Relaxed structures: P63/mmc Ti(0001) on R-3c InF3(01-12)

4 cells of Ti(0001) on 1 of InF3(01-12), with [1-100] along [2-1-10]; the film is strained by +0.1% and −1.9% in the plane and +0.5% along its normal. The learned potential PET-MAD placed the film on the substrate, for up to three pairs of terminations. DFT then relaxed up to 6 Å on each side of the interface, with the rest of the substrate held and the rest of the film rigid, and the same atoms of each slab alone.

The interface (F30In10Ti20), relaxed in r2SCAN+rVV10:
60
Lattice="5.0827 0 0 0 5.7461 0 0 0 43.2" pbc="T T F"
F 1.65 5.462 6.957
F 3.549 3.515 8.128
F 4.266 0.676 8.217
In 2.543 5.303 8.681
In 5.052 2.406 8.928
F 1.706 1.412 9.335
F 0.923 4.131 9.407
F 3.249 5.039 10.648
F 4.193 2.148 10.772
F 0.872 0.093 12.006
F 1.653 2.966 12.011
In 0 1.875 12.611
In 2.541 4.748 12.611
F 3.409 0.795 13.211
F 4.215 3.668 13.211
F 0.805 1.563 14.503
F 1.736 4.436 14.503
F 3.409 2.33 15.796
F 4.215 5.204 15.796
In 0 1.25 16.396
In 2.541 4.123 16.396
F 1.673 0.17 16.995
F 0.868 3.043 16.995
F 4.277 0.938 18.288
F 3.347 3.811 18.288
F 1.673 1.705 19.58
F 0.868 4.579 19.58
In 2.531 3.526 20.145
In 0.035 0.606 20.207
F 3.373 5.338 20.726
F 4.16 2.376 20.808
F 1.848 3.195 22.042
F 0.62 0.409 22.182
In 3.243 2.001 23.14
F 4.469 3.757 23.122
In 4.678 5.478 24.23
F 2.43 5.056 24.558
F 1.573 1.231 25.815
F 4.002 2.444 25.841
F 1.372 3.494 25.884
Ti 2.216 5.218 26.519
Ti 4.92 0.907 27.009
Ti 4.858 3.914 27.066
Ti 2.395 2.402 27.266
Ti 3.756 5.302 29.151
Ti 1.306 0.884 29.323
Ti 1.33 3.939 29.328
Ti 4.068 2.408 29.412
Ti 4.83 0.976 31.645
Ti 2.288 2.412 31.645
Ti 4.83 3.849 31.645
Ti 2.288 5.285 31.645
Ti 1.39 0.972 34.017
Ti 3.931 2.409 34.017
Ti 1.39 3.845 34.017
Ti 3.931 5.282 34.017
Ti 4.816 0.97 36.2
Ti 2.275 2.406 36.2
Ti 4.816 3.843 36.2
Ti 2.275 5.279 36.2

The strained slab of P63/mmc Ti(0001) alone (Ti20), relaxed in r2SCAN+rVV10:
20
Lattice="5.0827 0 0 0 5.7461 0 0 0 22.4" pbc="T T F"
Ti 4.809 1.012 6.667
Ti 2.271 2.449 6.663
Ti 4.808 3.886 6.665
Ti 2.272 5.322 6.663
Ti 1.369 1.012 8.824
Ti 3.91 2.449 8.827
Ti 1.368 3.885 8.824
Ti 3.909 5.321 8.828
Ti 4.822 1.012 11.2
Ti 2.28 2.449 11.2
Ti 4.822 3.885 11.2
Ti 2.28 5.322 11.2
Ti 1.381 1.009 13.571
Ti 3.923 2.445 13.571
Ti 1.381 3.882 13.571
Ti 3.923 5.318 13.571
Ti 4.808 1.006 15.754
Ti 2.267 2.443 15.754
Ti 4.808 3.879 15.754
Ti 2.267 5.316 15.754
